Relaxed surfaces of BiTe3Y4 (R-3m)

Miller indices refer to the conventional cell with roughly a = 4.4 Å, c = 42.8 Å. A slab's termination, or an adsorbate's site, needn't be the most stable one. Unless it was free, the lattice is the bulk crystal's, which may come from another functional.

A (01-18) slab (4 Bi, 12 Te and 16 Y atoms), relaxed in r2SCAN+rVV10 with the first 16 atoms held:
32
Lattice="4.3829 0 0 0 17.4214 0 0 0 24.6513" pbc="T T F"
Y 2.191 10.609 10.739
Y 2.191 1.971 10.791
Te 0 4.171 10.807
Y 2.191 6.371 10.823
Te 0 8.49 10.781
Te 0 12.809 10.755
Y 2.191 15.009 10.771
Bi 0 17.201 10.781
Y 0 8.404 13.829
Te 2.191 10.603 13.844
Te 2.191 1.966 13.897
Y 0 4.165 13.912
Te 2.191 6.285 13.87
Y 0 12.804 13.86
Bi 2.191 14.995 13.87
Y 0 17.187 13.88
Te 2.191 10.684 7.445
Bi 2.191 2.005 7.451
Te 2.191 14.998 7.496
Te 2.191 6.377 7.561
Y 0 17.249 7.826
Y 0 4.145 7.88
Y 0 8.579 7.903
Y 0 12.806 7.867
Y 2.191 6.196 16.749
Y 2.191 1.968 16.784
Y 2.191 10.63 16.771
Y 2.191 14.947 16.826
Te 0 8.397 17.091
Te 0 4.09 17.206
Bi 0 12.769 17.2
Te 0 17.198 17.155

A (0 1 -1 11) slab (8 Bi, 24 Te and 32 Y atoms), relaxed in r2SCAN+rVV10:
64
Lattice="8.7657 0 0 2.1914 19.8683 0 0 0 26.1354" pbc="T T F"
Te 8.766 15.397 7.55
Te 4.382 19.541 8.076
Te 8.771 19.501 8.22
Y 2.243 17.302 8.311
Y 6.528 17.307 8.31
Bi 2.195 4.036 8.726
Bi 6.574 4.03 8.73
Y 4.382 1.831 8.859
Y 8.771 1.829 8.892
Te 2.177 8.253 9.561
Te 6.593 8.251 9.561
Y 4.383 6.038 9.671
Y 8.769 6.018 9.687
Te 6.533 12.497 10.15
Y 8.767 10.371 10.235
Te 2.235 12.498 10.152
Y 4.385 10.294 10.252
Y 8.767 14.61 10.493
Y 4.386 14.759 10.507
Te 2.14 16.782 11.198
Te 6.63 16.785 11.196
Y 4.383 18.952 11.256
Y 8.768 19.021 11.334
Bi 4.364 1.272 11.781
Bi 8.789 1.266 11.826
Y 2.188 3.495 11.919
Y 6.582 3.471 11.919
Te 4.39 5.586 12.604
Te 8.761 5.592 12.642
Y 2.206 7.764 12.77
Y 6.56 7.778 12.77
Te 8.772 9.849 13.051
Te 4.377 9.873 13.084
Y 6.589 11.945 13.365
Y 2.177 11.958 13.366
Te 4.388 14.131 13.493
Te 8.759 14.137 13.532
Y 2.194 16.228 14.217
Y 6.567 16.252 14.216
Bi 4.36 18.457 14.31
Bi 8.785 18.451 14.355
Y 4.38 0.702 14.801
Y 8.765 0.771 14.88
Te 2.243 2.941 14.937
Te 6.519 2.938 14.939
Y 8.763 4.964 15.629
Y 4.381 5.113 15.642
Y 4.381 9.352 15.9
Y 8.764 9.429 15.883
Te 2.148 7.225 15.984
Te 6.616 7.226 15.986
Y 4.379 13.705 16.449
Y 8.766 13.685 16.464
Te 2.206 11.47 16.574
Te 6.556 11.472 16.575
Y 4.377 17.894 17.244
Y 8.766 17.891 17.276
Bi 2.188 15.687 17.409
Bi 6.574 15.693 17.405
Y 2.14 2.42 17.824
Y 6.62 2.416 17.825
Te 4.377 0.222 17.915
Te 8.766 0.182 18.059
Te 4.383 4.325 18.585

A (0 1 -1 11) slab (4 Bi, 12 Te and 16 Y atoms), relaxed in r2SCAN+rVV10 with the first 12 atoms held:
32
Lattice="4.3829 0 0 2.1914 19.8683 0 0 0 25.7772" pbc="T T F"
Y 4.383 0.761 11.06
Te 2.191 2.932 11.418
Y 4.383 5.103 11.776
Te 2.191 7.203 12.064
Y 4.383 9.303 12.352
Te 2.191 11.473 12.709
Y 4.383 13.644 13.068
Bi 2.191 15.807 13.418
Y 4.383 17.971 13.769
Te 4.383 0.274 14.127
Y 2.191 2.444 14.484
Te 4.383 4.544 14.773
Bi 4.383 1.351 7.798
Y 4.383 19.088 7.896
Y 2.191 3.437 8.55
Te 4.383 5.639 8.537
Te 4.383 9.876 9.106
Y 2.191 7.716 9.229
Te 4.383 14.103 9.838
Y 2.191 11.924 9.864
Y 2.191 16.25 10.383
Bi 4.383 18.439 10.765
Y 2.191 6.715 15.122
Te 4.383 8.858 15.517
Y 2.191 11.063 15.595
Y 2.191 15.271 16.333
Bi 4.383 13.098 16.37
Te 4.383 17.439 17.005
Y 2.191 19.614 16.962
Y 4.383 4.075 17.637
Te 2.191 1.819 17.684
Te 2.191 6.059 18.137

A (01-15) slab (3 Bi, 9 Te and 12 Y atoms), relaxed in r2SCAN+rVV10 with the first 10 atoms held:
24
Lattice="4.3829 0 0 2.1914 15.5265 0 0 0 25.2771" pbc="T T F"
Te 4.383 15.196 10.694
Y 2.191 13.037 11.116
Bi 4.383 10.887 11.543
Y 2.191 8.737 11.969
Te 4.383 6.578 12.391
Y 2.191 4.419 12.813
Te 4.383 2.351 13.276
Y 2.191 0.282 13.738
Te 2.191 13.65 14.161
Y 4.383 11.49 14.583
Bi 2.191 12.393 7.843
Y 4.383 14.521 7.879
Y 4.383 10.302 8.634
Te 2.192 8.071 8.77
Te 2.191 3.849 9.577
Y 4.384 6.013 9.564
Y 4.383 1.813 10.34
Y 4.383 7.247 15.224
Bi 2.191 9.384 15.185
Te 2.191 5.162 16.006
Y 4.383 3.019 16.065
Te 2.191 1.001 16.917
Y 2.191 14.266 17.012
Te 4.383 12.348 17.61

A (01-15) slab (6 Bi, 18 Te and 24 Y atoms), relaxed in r2SCAN+rVV10 with the first 18 atoms held:
48
Lattice="8.7657 0 0 2.1914 15.5265 0 0 0 25.699" pbc="T T F"
Te 4.383 2.351 11.116
Te 8.766 2.351 11.116
Y 2.191 0.282 11.579
Y 6.574 0.282 11.579
Te 2.191 13.65 12.001
Te 6.574 13.65 12.001
Y 4.383 11.49 12.423
Y 8.766 11.49 12.423
Bi 2.191 9.341 12.849
Bi 6.574 9.341 12.849
Y 4.383 7.191 13.276
Y 8.766 7.191 13.276
Te 2.191 5.031 13.698
Te 6.574 5.031 13.698
Y 4.383 2.873 14.12
Y 8.766 2.873 14.12
Te 2.191 0.804 14.583
Te 6.574 0.804 14.583
Te 6.572 3.725 7.605
Y 4.351 1.797 8.288
Y 8.794 1.797 8.292
Te 4.382 15.119 8.375
Te 8.766 15.15 8.452
Bi 4.386 10.839 9.136
Bi 8.761 10.849 9.147
Y 2.198 13.001 9.139
Y 6.565 13.007 9.143
Y 2.193 8.818 9.933
Y 6.572 8.797 9.936
Te 4.363 6.585 10.126
Te 8.785 6.593 10.126
Y 6.582 4.48 10.622
Y 2.185 4.444 10.688
Y 2.198 14.238 15.011
Y 6.567 14.201 15.077
Te 4.364 12.088 15.573
Te 8.785 12.096 15.573
Y 2.19 9.863 15.766
Y 6.576 9.884 15.763
Y 2.184 5.68 16.56
Y 6.584 5.674 16.556
Bi 4.388 7.832 16.552
Bi 8.762 7.842 16.563
Te 4.383 3.531 17.247
Te 8.767 3.563 17.324
Y 2.163 1.358 17.407
Y 6.607 1.358 17.411
Te 6.577 14.956 18.094

A (0 1 -1 14) slab (5 Bi, 15 Te and 20 Y atoms), relaxed in r2SCAN+rVV10 with the first 16 atoms held:
40
Lattice="4.3829 0 0 0 22.6894 0 0 0 28.9174" pbc="T T F"
Te 2.191 2.638 12.324
Te 0 14.039 12.394
Y 0 4.751 12.939
Y 2.191 16.151 13.008
Bi 2.191 6.857 13.545
Te 0 18.202 13.545
Y 2.191 20.252 14.082
Y 0 8.963 14.151
Te 0 22.365 14.696
Te 2.191 11.076 14.766
Y 2.191 1.788 15.311
Y 0 13.188 15.38
Bi 0 3.894 15.917
Te 2.191 15.239 15.917
Y 2.191 6 16.523
Y 0 17.289 16.454
Te 0 20.178 7.614
Te 0 1.621 8.43
Y 2.191 22.093 8.411
Y 2.191 3.451 9.538
Te 0 5.671 9.815
Te 2.191 16.94 10.067
Y 0 18.945 10.367
Y 2.191 7.761 10.716
Bi 0 9.924 10.953
Te 2.191 21.143 11.209
Y 0 0.694 11.489
Y 2.191 11.867 11.963
Te 2.191 19.384 16.951
Te 0 8.1 17.302
Y 2.191 10.283 17.542
Y 0 21.385 17.771
Bi 2.191 0.851 18.155
Te 0 12.237 18.534
Y 2.191 14.414 18.681
Y 0 2.869 18.872
Te 0 16.387 19.602
Y 2.191 18.608 19.794
Bi 0 20.531 20.91
Y 2.191 22.68 20.992

A (0 1 -1 14) slab (5 Bi, 15 Te and 20 Y atoms), relaxed in r2SCAN+rVV10 with the first 14 atoms held:
40
Lattice="4.3829 0 0 0 22.6894 0 0 0 27.0898" pbc="T T F"
Y 0 0.526 11.71
Y 2.191 11.927 11.779
Te 2.191 2.638 12.324
Te 0 14.039 12.394
Y 0 4.751 12.939
Y 2.191 16.151 13.008
Bi 2.191 6.857 13.545
Te 0 18.202 13.545
Y 2.191 20.252 14.082
Y 0 8.963 14.151
Te 0 22.365 14.696
Te 2.191 11.076 14.766
Y 2.191 1.788 15.311
Y 0 13.188 15.38
Te 0 20.039 7.634
Y 0 10.676 8.437
Y 2.191 21.929 8.434
Te 0 1.488 8.607
Bi 2.191 12.814 8.595
Y 2.191 3.463 9.56
Y 0 14.797 9.563
Te 0 5.613 9.769
Te 2.191 16.949 9.911
Y 0 19.049 10.527
Y 2.191 7.692 10.559
Bi 0 9.794 11.245
Te 2.191 21.112 11.229
Bi 0 3.92 15.845
Te 2.191 15.292 15.861
Y 2.191 6.022 16.531
Y 0 17.355 16.563
Te 2.191 19.455 17.179
Te 0 8.101 17.32
Y 2.191 10.252 17.53
Y 0 21.607 17.527
Bi 2.191 0.9 18.495
Te 0 12.226 18.482
Y 0 3.039 18.652
Y 2.191 14.475 18.655
Te 0 16.365 19.455

A (02-27) slab (6 Bi, 18 Te and 24 Y atoms), relaxed in r2SCAN+rVV10 with the first 20 atoms held:
48
Lattice="4.3829 0 0 2.1914 29.7095 0 0 0 27.3098" pbc="T T F"
Te 2.191 23.265 11.481
Y 4.383 2.881 11.742
Bi 4.383 12.026 11.947
Y 4.383 21.171 12.152
Te 2.191 0.787 12.414
Y 2.191 9.941 12.622
Te 2.191 19.17 12.853
Y 2.191 28.4 13.085
Te 4.383 7.845 13.293
Y 4.383 17.17 13.554
Bi 4.383 26.315 13.759
Y 2.191 5.75 13.964
Te 2.191 15.076 14.225
Y 2.191 24.23 14.433
Te 4.383 3.75 14.665
Y 4.383 12.98 14.896
Te 4.383 22.134 15.104
Y 2.191 1.749 15.365
Bi 2.191 10.894 15.57
Y 2.191 20.039 15.775
Te 4.383 24.173 7.862
Y 4.383 15.299 7.984
Bi 2.191 13.136 8.06
Y 2.191 22.327 8.716
Y 4.383 11.164 9.101
Te 4.383 20.135 9.095
Te 2.191 8.938 9.505
Y 4.383 29.633 9.656
Bi 2.191 27.526 9.912
Y 2.191 18.123 9.976
Y 4.383 6.973 10.538
Y 4.383 25.442 10.684
Te 2.191 4.836 10.812
Te 4.383 16.157 10.772
Y 2.191 14.08 11.207
Y 4.383 8.8 16.032
Te 2.191 29.301 15.966
Te 4.383 18.098 16.674
Y 4.383 27.153 16.828
Y 2.191 15.906 17.032
Te 2.191 6.84 17.06
Y 4.383 4.712 17.368
Bi 2.191 25.078 17.605
Te 4.383 14.05 17.823
Y 4.383 22.969 17.87
Te 2.191 2.805 18.432
Y 4.383 0.576 18.722
Te 4.383 28.462 19.617

A (0 1 -1 17) slab (10 Bi, 30 Te and 40 Y atoms), relaxed in r2SCAN+rVV10:
80
Lattice="8.7657 0 0 2.1914 25.762 0 0 0 25.7456" pbc="T T F"
Te 8.765 11.863 7.562
Te 2.18 4.626 8.176
Te 6.586 4.628 8.172
Y 4.376 20.998 8.196
Y 8.771 20.971 8.234
Bi 2.187 23.104 8.478
Bi 6.578 23.097 8.474
Y 2.213 13.607 8.684
Y 6.551 13.607 8.685
Te 4.382 15.807 8.909
Te 8.766 15.762 9.041
Y 4.382 6.389 9.214
Y 8.767 6.428 9.224
Te 2.221 8.573 9.617
Te 6.545 8.572 9.618
Y 4.386 24.926 9.769
Y 8.762 24.915 9.784
Y 2.193 17.788 9.989
Y 6.572 17.783 9.994
Te 4.386 1.294 10.14
Te 8.762 1.289 10.139
Y 8.766 10.599 10.335
Y 4.383 10.684 10.39
Y 2.189 3.307 10.893
Y 6.577 3.321 10.889
Bi 4.384 19.799 10.89
Bi 8.765 19.788 10.949
Te 2.16 12.554 11.42
Te 6.606 12.553 11.42
Y 2.192 21.944 11.504
Y 6.574 21.945 11.503
Y 4.383 14.666 11.93
Te 4.381 5.298 11.959
Te 8.768 5.3 11.955
Y 8.766 14.672 12.002
Te 4.383 23.871 12.547
Y 2.191 7.393 12.62
Y 6.574 7.393 12.622
Te 8.766 23.859 12.573
Bi 2.191 16.665 12.873
Bi 6.574 16.665 12.873
Y 4.383 0.175 13.124
Y 8.766 0.175 13.125
Te 4.383 9.471 13.173
Te 8.766 9.459 13.198
Y 4.383 18.658 13.744
Te 2.189 2.267 13.79
Te 6.576 2.269 13.786
Y 8.766 18.664 13.815
Y 2.191 11.386 14.241
Y 6.575 11.385 14.243
Te 2.223 20.775 14.326
Te 6.542 20.776 14.325
Bi 4.384 13.542 14.797
Y 4.38 4.247 14.856
Y 8.768 4.261 14.852
Bi 8.765 13.531 14.855
Y 8.766 22.645 15.356
Y 4.383 22.731 15.41
Te 2.195 6.278 15.606
Te 6.571 6.274 15.606
Y 2.19 15.541 15.757
Y 6.577 15.547 15.752
Y 4.386 8.415 15.961
Y 8.763 8.404 15.976
Te 2.162 24.757 16.129
Te 6.603 24.758 16.127
Y 2.191 1.14 16.522
Y 6.575 1.179 16.532
Te 4.383 17.568 16.705
Te 8.766 17.523 16.837
Y 2.17 19.723 17.062
Y 6.597 19.723 17.061
Bi 2.196 10.226 17.268
Bi 6.571 10.232 17.272
Y 8.772 12.332 17.55
Y 4.377 12.359 17.511
Te 4.371 2.939 17.574
Te 8.777 2.942 17.569
Te 4.384 21.467 18.184
